Relaxed surfaces of TaVSiO7 (P213)

Miller indices refer to the conventional cell with roughly a = 8.5 Å. A slab's termination, or an adsorbate's site, needn't be the most stable one. Unless it was free, the lattice is the bulk crystal's, which may come from another functional.

A (100) slab with CH3 added as an adsorbate (CH3O28Si4Ta4V4, net moment 1 μB), relaxed in r2SCAN with the first 24 atoms held:
44
Lattice="8.5488 0 0 0 8.5488 0 0 0 24.3688" pbc="T T F"
O 3.614 0.333 6.313
O 0.673 4.843 6.332
Si 3.306 0.881 7.702
V 0.979 5.306 7.792
O 0.431 6.991 7.937
O 3.765 2.461 8.058
O 2.745 5.046 8.094
O 1.714 0.827 8.253
Ta 4.232 4.08 8.837
O 4.185 0.041 8.92
Ta 0.106 0.106 8.903
O 0.026 4.275 8.898
O 6.046 3.482 9.309
O 6.872 7.78 9.345
O 8.037 1.771 9.59
O 4.822 5.952 9.566
Si 7.58 3.306 9.766
V 5.253 7.57 9.776
O 3.505 3.727 10.474
O 0.793 8.037 10.568
O 7.756 3.763 11.3
O 5.043 8.001 11.394
V 3.296 3.296 12.093
Si 0.969 7.58 12.103
O 0.526 6.053 12.352
O 3.627 1.637 12.555
O 1.677 3.664 12.707
O 2.48 7.796 12.653
O 8.502 0.023 12.933
O 4.543 4.28 12.905
Ta 8.415 4.315 12.905
Ta 4.287 8.406 13.019
O 6.89 5.177 13.731
O 5.819 0.731 13.823
O 8.009 2.698 13.917
O 4.739 6.752 13.895
Si 5.281 5.214 14.009
V 7.565 0.992 14.082
O 7.917 0.538 15.549
O 4.93 4.606 15.466
H 6.566 4.825 16.727
C 5.505 5.082 16.676
H 5.397 6.165 16.769
H 4.986 4.602 17.504

A (100) slab with CH3 added as an adsorbate (CH3O28Si4Ta4V4, net moment 1 μB), relaxed in r2SCAN with the first 24 atoms held:
44
Lattice="8.5488 0 0 0 8.5488 0 0 0 24.3688" pbc="T T F"
O 3.614 0.333 6.313
O 0.673 4.843 6.332
Si 3.306 0.881 7.702
V 0.979 5.306 7.792
O 0.431 6.991 7.937
O 3.765 2.461 8.058
O 2.745 5.046 8.094
O 1.714 0.827 8.253
Ta 4.232 4.08 8.837
O 4.185 0.041 8.92
Ta 0.106 0.106 8.903
O 0.026 4.275 8.898
O 6.046 3.482 9.309
O 6.872 7.78 9.345
O 8.037 1.771 9.59
O 4.822 5.952 9.566
Si 7.58 3.306 9.766
V 5.253 7.57 9.776
O 3.505 3.727 10.474
O 0.793 8.037 10.568
O 7.756 3.763 11.3
O 5.043 8.001 11.394
V 3.296 3.296 12.093
Si 0.969 7.58 12.103
O 0.516 6.056 12.354
O 3.617 1.633 12.564
O 2.48 7.79 12.646
O 1.677 3.668 12.706
O 8.505 0.021 12.936
O 4.542 4.265 12.927
Ta 8.412 4.315 12.905
Ta 4.282 8.404 13.016
O 6.877 5.148 13.732
O 5.818 0.73 13.819
O 8.013 2.692 13.911
O 4.72 6.751 13.888
Si 5.271 5.227 14.029
V 7.565 0.988 14.079
O 4.923 4.771 15.538
O 7.916 0.552 15.551
H 4.998 2.692 15.59
C 5.36 3.561 16.144
H 6.45 3.518 16.192
H 4.958 3.531 17.154
